Relaxed structures from a DFT study of interstitial Cl in amorphous In-Ga-Zn oxide (In:Ga:Zn = 1:3:2)

They can include metastable forms and reference structures, such as a clean host or a free molecule. Learned potentials proposed many of the starting structures, and made any amorphous part.

A periodic cell (ClGa36In12O96Zn24, charge -1), relaxed in r2SCAN:
169
Lattice="12.8426 0 0 0 12.8426 0 0 0 12.8426" pbc="T T T"
O 8.25 11.861 0.21
O 7.079 1.415 0.315
O 4 8.646 0.275
Ga 10.042 12.122 0.309
Ga 5.993 2.912 0.377
Zn 10.101 7.765 0.355
O 6.342 9.887 0.387
In 8.893 2.6 0.473
Zn 0.037 5.976 0.488
In 3.469 6.526 0.452
O 7.347 4.134 0.65
Zn 12.002 2.81 0.709
O 0.732 12.139 0.775
O 10.44 3.883 0.85
O 2.263 1.496 1.088
O 1.574 6.942 1.126
O 0.596 4.173 1.253
O 11.256 6.575 1.334
O 9.688 9.383 1.306
In 4.403 10.535 1.28
In 7.298 6.117 1.365
O 4.595 2.974 1.499
Zn 1.081 8.679 1.519
Ga 7.094 0.118 1.701
Zn 7.776 9.639 1.692
O 5.223 12.462 1.897
O 10.751 11.925 1.969
Zn 3.993 1.152 2.083
Ga 10.49 5.144 2.189
O 9.188 1.529 2.308
O 4.161 5.923 2.327
O 6.931 7.876 2.34
O 12.666 9.863 2.363
O 2.485 10.07 2.384
Ga 1.077 11.306 2.418
Ga 10.87 10.095 2.47
Zn 1.158 1.633 2.69
O 12.054 1.88 2.654
O 7.702 11.457 2.716
O 8.788 5.5 2.769
Ga 10.728 0.663 2.892
Zn 4.889 4.174 2.921
Zn 0.649 4.881 3.048
O 2.061 12.746 3.086
O 6.832 1.347 3.255
O 5.022 9.848 3.31
O 11.537 4.727 3.709
Zn 5.979 11.474 3.739
Ga 3.229 6.244 3.851
O 1.418 6.429 3.886
Zn 5.844 8.093 3.853
O 3.726 1.874 3.964
O 1.181 3.174 3.972
Ga 8.475 1.773 4.118
O 10.095 10.037 4.14
O 6.337 4.794 4.157
Zn 8.862 11.532 4.351
Cl 12.515 12.039 4.383
Zn 12.098 2.976 4.485
Ga 8.173 4.994 4.452
In 3.301 9.762 4.511
O 9.893 0.459 4.565
O 3.724 4.577 4.617
Ga 2.79 0.181 4.709
O 3.972 7.646 4.793
O 4.555 12.362 4.849
In 5.603 1.338 4.944
O 9.008 3.404 4.858
O 11.76 7.572 4.886
Ga 0.733 7.609 5.143
Ga 2.649 3.086 5.159
O 1.367 9.322 5.172
Zn 10.946 5.847 5.259
O 7.218 11.454 5.381
O 9.048 6.239 5.544
O 6.925 8.336 5.506
Ga 10.839 9.031 5.46
O 7.578 1.428 5.813
Ga 5.38 4.58 5.779
O 2.465 11.492 5.85
O 2.174 1.359 5.956
Ga 6.529 9.958 6.244
Zn 11.097 0.337 6.338
O 4.944 2.822 6.285
O 4.692 10.053 6.278
O 11.99 2.249 6.392
Ga 0.751 10.82 6.394
Ga 8.284 7.593 6.527
O 11.943 5.105 6.75
O 1.448 6.926 6.697
Zn 3.422 7.205 6.708
O 11.955 9.863 6.656
Zn 8.09 3.047 6.838
O 1.84 3.694 6.82
O 7.006 4.681 6.788
O 9.572 8.874 6.798
Ga 4.19 11.771 6.783
O 4.501 5.615 7.059
O 5.44 0.258 7.18
Ga 1.002 2.015 7.195
O 12.765 12.415 7.153
O 9.65 12.299 7.268
In 7.609 12.684 7.287
Ga 11.308 3.601 7.592
Zn 10.211 10.559 7.728
Ga 0.484 5.797 7.812
O 7.23 10.565 7.836
Ga 5.363 1.956 7.924
O 9.546 3.496 8.06
Zn 3.234 4.395 8.09
O 7.47 7.516 8.212
O 1.194 10.156 8.211
O 3.749 8.268 8.27
O 7.148 1.91 8.424
In 6.294 5.792 8.379
Zn 12.523 8.917 8.366
O 3.613 11.584 8.537
Ga 2.931 9.877 8.671
O 12.339 7.095 8.832
O 1.047 1.449 8.924
O 4.155 2.893 8.919
O 1.823 5.345 9.014
O 12.224 3.79 9.143
In 0.084 12.269 9.183
O 11.413 10.332 9.314
In 7.104 9.281 9.422
Ga 9.057 4.06 9.742
O 4.714 5.84 9.721
O 11.447 0.957 9.806
O 7.452 5.04 10.04
Ga 4.193 7.635 9.958
Ga 12.739 2.335 10.112
O 5.31 0.741 10.304
Zn 7.14 1.448 10.35
O 10.03 5.528 10.325
O 8.494 12.826 10.347
Ga 11.563 6.536 10.413
O 3.53 9.736 10.409
O 6.286 10.916 10.529
Ga 4.22 2.178 10.607
O 5.896 8.099 10.64
In 4.409 11.706 10.562
O 8.723 9.896 10.658
Ga 9.934 1.046 10.765
Ga 1.81 5.783 10.764
Ga 10.532 9.729 10.817
O 8.886 2.634 10.92
O 0.99 12.075 11.029
Zn 8.469 6.369 11.084
O 2.778 7.307 11.114
Zn 5.654 5.129 11.246
O 10.856 8.01 11.326
O 2.711 1.651 11.414
O 0.092 5.842 11.403
Ga 7.795 11.401 11.358
O 5.466 3.231 11.489
O 0.151 2.518 11.903
Zn 2.485 9.156 11.878
O 2.87 4.843 11.997
O 11.092 11.05 12.035
Ga 0.099 11.035 12.284
Ga 2.096 0.165 12.484
Ga 5.806 8.313 12.501
O 0.738 9.37 12.475
O 3.497 11.765 12.486
O 10.323 1.031 12.596
O 8.268 7.216 12.682
In 1.987 3.193 12.78
O 5.591 6.405 12.759

A periodic cell (ClGa36In12O96Zn24, charge -1), relaxed in HSE06:
169
Lattice="12.8426 0 0 0 12.8426 0 0 0 12.8426" pbc="T T T"
O 8.245 11.847 0.198
O 7.087 1.419 0.341
O 3.975 8.646 0.271
Ga 10.03 12.118 0.311
Ga 6.001 2.914 0.381
Zn 10.122 7.768 0.367
O 6.314 9.866 0.403
In 8.887 2.6 0.492
Zn 0.048 5.979 0.487
In 3.462 6.526 0.458
O 7.348 4.14 0.645
Zn 12.001 2.827 0.713
O 0.748 12.148 0.764
O 10.43 3.878 0.859
O 2.27 1.508 1.08
O 1.575 6.965 1.111
O 0.6 4.174 1.255
O 11.263 6.558 1.341
O 9.7 9.386 1.314
In 4.393 10.532 1.278
In 7.317 6.125 1.35
O 4.633 2.966 1.529
Zn 1.091 8.707 1.503
Ga 7.067 0.105 1.702
Zn 7.776 9.62 1.683
O 5.207 12.452 1.893
O 10.74 11.938 1.969
Zn 3.993 1.163 2.09
Ga 10.487 5.139 2.195
O 9.195 1.562 2.327
O 4.136 5.919 2.326
O 6.947 7.857 2.353
O 12.669 9.888 2.356
O 2.489 10.088 2.382
Ga 1.08 11.319 2.41
Ga 10.876 10.111 2.471
Zn 1.16 1.643 2.685
O 12.055 1.876 2.664
O 7.688 11.45 2.703
O 8.784 5.49 2.767
Ga 10.719 0.673 2.892
Zn 4.891 4.192 2.93
Zn 0.635 4.879 3.058
O 2.039 12.755 3.097
O 6.831 1.311 3.267
O 5.006 9.843 3.308
O 11.525 4.722 3.719
Zn 5.967 11.467 3.736
Ga 3.224 6.238 3.857
O 1.418 6.432 3.881
Zn 5.848 8.096 3.852
O 3.721 1.867 3.976
O 1.183 3.179 3.974
Ga 8.467 1.766 4.122
O 10.107 10.038 4.138
O 6.333 4.809 4.176
Zn 8.854 11.523 4.331
Ga 8.168 4.997 4.448
Cl 12.506 12.038 4.397
Zn 12.106 2.97 4.486
In 3.299 9.755 4.511
O 9.883 0.455 4.558
O 3.721 4.576 4.624
Ga 2.782 0.178 4.713
O 3.963 7.642 4.79
In 5.597 1.333 4.941
O 8.974 3.401 4.863
O 11.766 7.573 4.901
O 4.55 12.369 4.851
Ga 0.739 7.61 5.14
Ga 2.648 3.081 5.155
O 1.375 9.319 5.168
Zn 10.946 5.852 5.274
O 7.215 11.436 5.373
O 9.038 6.236 5.549
O 6.923 8.337 5.512
Ga 10.843 9.034 5.459
O 7.565 1.419 5.81
Ga 5.381 4.576 5.79
O 2.465 11.49 5.847
O 2.154 1.355 5.947
Ga 6.518 9.952 6.243
Zn 11.097 0.324 6.335
O 4.953 2.814 6.276
O 4.685 10.055 6.263
O 11.994 2.252 6.402
Ga 0.756 10.815 6.399
Ga 8.285 7.599 6.526
O 1.453 6.92 6.688
Zn 3.429 7.199 6.712
O 11.958 9.857 6.654
Zn 8.093 3.044 6.835
O 1.856 3.68 6.818
O 6.995 4.669 6.81
O 11.946 5.108 6.768
O 9.572 8.877 6.787
Ga 4.189 11.768 6.778
O 4.505 5.608 7.067
O 5.439 0.25 7.178
Ga 1.003 2.022 7.193
O 12.755 12.394 7.169
O 9.636 12.292 7.261
In 7.602 12.669 7.252
Ga 11.312 3.602 7.6
Zn 10.229 10.563 7.726
Ga 0.486 5.815 7.816
O 7.199 10.565 7.835
Ga 5.369 1.95 7.907
O 9.552 3.496 8.062
Zn 3.236 4.382 8.094
O 7.464 7.522 8.207
O 1.214 10.144 8.197
O 3.76 8.273 8.268
O 7.146 1.889 8.409
In 6.309 5.793 8.381
Zn 12.532 8.93 8.372
O 3.635 11.575 8.535
Ga 2.942 9.879 8.668
O 12.35 7.104 8.838
O 1.034 1.449 8.916
O 4.169 2.873 8.919
O 1.818 5.338 9.015
O 12.221 3.776 9.149
In 0.079 12.289 9.187
O 11.417 10.334 9.32
In 7.102 9.285 9.417
Ga 9.066 4.062 9.741
O 4.74 5.843 9.717
O 11.45 0.953 9.832
Ga 4.199 7.626 9.943
O 7.466 5.048 10.04
Ga 12.738 2.331 10.114
O 5.316 0.733 10.339
Zn 7.152 1.422 10.317
O 10.047 5.528 10.305
Ga 11.568 6.546 10.41
O 3.526 9.747 10.403
O 8.513 12.825 10.355
O 6.295 10.91 10.535
Ga 4.229 2.171 10.61
O 5.887 8.118 10.633
O 8.73 9.897 10.632
In 4.424 11.695 10.559
Ga 9.936 1.057 10.78
Ga 1.808 5.787 10.762
Ga 10.535 9.734 10.818
O 8.889 2.637 10.913
O 0.979 12.088 11.021
Zn 8.499 6.369 11.078
O 2.786 7.302 11.091
Zn 5.669 5.134 11.247
O 10.855 8.015 11.32
Ga 7.811 11.398 11.343
O 2.711 1.661 11.413
O 0.095 5.86 11.399
O 5.434 3.244 11.514
O 0.148 2.529 11.901
Zn 2.473 9.14 11.853
O 2.842 4.854 12.016
O 11.091 11.053 12.038
Ga 0.098 11.054 12.279
Ga 2.111 0.17 12.476
Ga 5.764 8.321 12.488
O 0.737 9.393 12.465
O 3.507 11.773 12.473
O 10.301 1.03 12.607
O 8.306 7.188 12.688
In 1.972 3.192 12.769
O 5.587 6.422 12.762

A periodic cell (Ga36In12O96Zn24), relaxed in r2SCAN:
168
Lattice="12.8426 0 0 0 12.8426 0 0 0 12.8426" pbc="T T T"
In 2.072 3.136 0.041
O 8.32 11.859 0.237
O 7.081 1.407 0.283
Ga 6.005 2.911 0.332
O 4.051 8.649 0.268
O 6.421 9.886 0.328
Ga 10.115 12.121 0.303
In 8.895 2.586 0.424
In 3.497 6.529 0.44
Zn 10.138 7.756 0.355
Zn 0.099 5.963 0.521
O 7.361 4.122 0.632
Zn 12.023 2.824 0.658
O 0.748 12.147 0.698
O 10.442 3.841 0.878
O 1.609 6.986 1.146
O 2.304 1.369 1.2
In 4.471 10.541 1.229
O 0.641 4.142 1.282
In 7.335 6.112 1.337
O 11.289 6.548 1.327
O 9.737 9.363 1.35
O 4.592 3.003 1.455
Zn 1.043 8.698 1.528
Ga 7.191 0.136 1.702
Zn 7.808 9.63 1.692
O 5.297 12.452 1.856
Zn 4.124 1.167 2.043
O 10.888 11.947 1.959
Ga 10.507 5.132 2.193
O 9.081 1.407 2.27
O 4.196 5.949 2.315
O 6.965 7.871 2.309
Ga 1.067 11.347 2.339
O 2.56 10.262 2.377
O 12.715 9.906 2.47
Ga 10.906 10.119 2.482
Zn 1.11 1.66 2.713
O 11.993 1.929 2.664
O 7.754 11.455 2.73
Ga 10.696 0.696 2.84
O 8.804 5.493 2.757
Zn 4.951 4.214 2.866
Zn 0.635 4.844 3.091
O 6.766 1.376 3.248
O 5.058 9.803 3.251
O 1.205 12.696 3.563
O 11.528 4.722 3.729
Zn 5.986 11.443 3.684
Ga 3.235 6.219 3.832
Zn 5.847 8.053 3.809
O 3.579 1.73 3.888
O 1.425 6.4 3.887
O 1.147 3.156 4.027
Ga 8.431 1.749 4.109
O 6.353 4.811 4.14
O 10.254 10.18 4.197
Ga 8.19 4.973 4.433
Zn 8.867 11.53 4.393
Zn 12.05 2.966 4.512
In 3.325 9.786 4.454
O 9.999 0.437 4.551
O 3.736 4.521 4.552
Ga 2.636 0.153 4.693
O 4.419 12.258 4.711
O 9.01 3.366 4.822
O 11.761 7.542 4.849
O 3.961 7.641 4.757
In 5.525 1.225 4.919
Ga 0.738 7.599 5.12
O 1.364 9.324 5.106
Ga 2.658 3.064 5.16
Zn 10.954 5.826 5.294
Ga 10.849 8.994 5.445
O 7.178 11.436 5.351
O 6.914 8.316 5.475
O 9.046 6.208 5.551
Ga 5.386 4.542 5.745
O 7.57 1.372 5.773
O 2.414 11.473 5.87
O 2.244 1.36 6.027
O 4.914 2.78 6.205
Ga 6.493 9.931 6.212
O 4.656 10.025 6.239
Zn 11.062 0.356 6.334
O 11.997 2.24 6.418
Ga 0.768 10.719 6.4
Ga 8.272 7.581 6.501
O 1.451 6.956 6.692
Zn 3.445 7.217 6.67
O 9.55 8.879 6.745
O 11.979 9.78 6.652
Ga 4.125 11.736 6.743
Zn 8.093 2.987 6.825
O 1.853 3.731 6.816
O 6.99 4.601 6.787
O 11.947 5.094 6.794
O 5.371 0.243 7.04
O 4.514 5.609 7.008
O 12.718 12.336 6.97
Ga 1.03 2.067 7.199
O 9.62 12.267 7.224
In 7.573 12.649 7.266
Ga 11.319 3.582 7.635
Zn 10.214 10.543 7.691
Ga 0.514 5.805 7.807
O 7.177 10.551 7.808
Ga 5.321 1.915 7.865
O 9.542 3.467 8.055
Zn 3.263 4.431 8.092
O 7.469 7.507 8.186
O 1.179 10.165 8.237
In 6.309 5.771 8.348
O 3.728 8.245 8.264
O 7.116 1.806 8.363
Zn 12.515 8.886 8.39
O 3.628 11.547 8.518
Ga 2.926 9.854 8.681
O 1.039 1.379 8.887
O 4.141 2.872 8.875
O 12.364 7.073 8.857
O 1.828 5.331 9.028
In 0.093 12.226 9.068
O 12.227 3.709 9.193
O 11.401 10.323 9.285
In 7.107 9.277 9.406
Ga 9.073 4.048 9.739
O 4.719 5.812 9.684
O 11.468 0.881 9.806
Ga 4.197 7.608 9.945
O 7.471 5.04 10.022
Ga 12.766 2.249 10.14
O 5.295 0.725 10.223
Zn 7.145 1.375 10.302
O 10.053 5.509 10.326
Ga 11.588 6.513 10.437
O 3.534 9.708 10.409
O 8.502 12.777 10.376
O 6.305 10.916 10.52
In 4.422 11.683 10.533
Ga 4.237 2.175 10.571
O 5.904 8.08 10.614
Ga 9.944 1.005 10.749
O 8.722 9.859 10.668
Ga 1.824 5.737 10.788
Ga 10.532 9.716 10.8
O 8.893 2.599 10.891
O 1.027 12.058 10.94
Zn 8.491 6.373 11.06
O 2.804 7.268 11.131
Zn 5.683 5.13 11.216
O 10.893 8.008 11.327
O 5.482 3.227 11.445
O 0.111 5.819 11.435
Ga 7.798 11.349 11.413
O 2.785 1.652 11.49
O 0.237 2.444 11.93
Zn 2.51 9.125 11.892
O 2.872 4.813 12.041
O 11.12 11.029 12.017
Ga 0.133 11.038 12.19
Ga 2.131 0.141 12.458
Ga 5.851 8.3 12.478
O 0.768 9.386 12.503
O 3.53 11.75 12.457
O 10.355 1.034 12.585
O 5.623 6.395 12.737
O 8.306 7.218 12.663
